Relaxed crystal structures

SrTi(PO4)2 (C2/c), relaxed in r2SCAN+rVV10:
{"group": "C2/c", "cell": {"a": 16.325, "b": 5.18, "c": 8.076, "beta": 116.31}, "sites": [["Sr", "4e", 0, 0.6877, 0.25], ["Ti", "4c", 0.25, 0.25, 0], ["P", "8f", 0.1418, 0.2379, 0.258], ["O", "8f", 0.0476, 0.2807, 0.1039], ["O", "8f", 0.145, 0.0215, 0.8562], ["O", "8f", 0.1641, 0.4605, 0.4006], ["O", "8f", 0.218, 0.2308, 0.1962]]}

AlPO4 (P21), relaxed in r2SCAN+rVV10:
{"group": "P2_1", "cell": {"a": 4.868, "b": 8.143, "c": 5.01, "beta": 118.22}, "sites": [["Al", "2a", 0.0582, 0, 0.3384], ["P", "2a", 0.2676, 0.6265, 0.3125], ["O", "2a", 0.0832, 0.506, 0.4011], ["O", "2a", 0.1443, 0.7993, 0.2984], ["O", "2a", 0.2313, 0.5768, 1.0035], ["O", "2a", 0.3876, 0.1228, 0.4553]]}

Li2PdP2O7 (Imma), relaxed in r2SCAN+rVV10:
{"group": "Imma", "cell": {"a": 6.339, "b": 13.001, "c": 7.006}, "sites": [["Li", "8g", 0.25, 0.0233, 0.25], ["Pd", "4c", 0.25, 0.25, 0.25], ["P", "8h", 0, 0.1399, 0.5628], ["O", "4e", 0, 0.25, 0.6669], ["O", "8h", 0, 0.0576, 0.7114], ["O", "16j", 0.2019, 0.1355, 0.4403]]}

Ag2PdP2O7 (C2/c), relaxed in r2SCAN+rVV10:
{"group": "C2/c", "cell": {"a": 15.936, "b": 5.544, "c": 7.945, "beta": 115.68}, "sites": [["Ag", "8f", 0.2316, 0.1093, 0.2838], ["Pd", "4a", 0, 0, 0], ["P", "8f", 0.0992, 0.3635, 0.8378], ["O", "4e", 0, 0.5004, 0.25], ["O", "8f", 0.1022, 0.2137, 0.003], ["O", "8f", 0.1031, 0.2096, 0.6803], ["O", "8f", 0.1762, 0.4534, 0.4038]]}
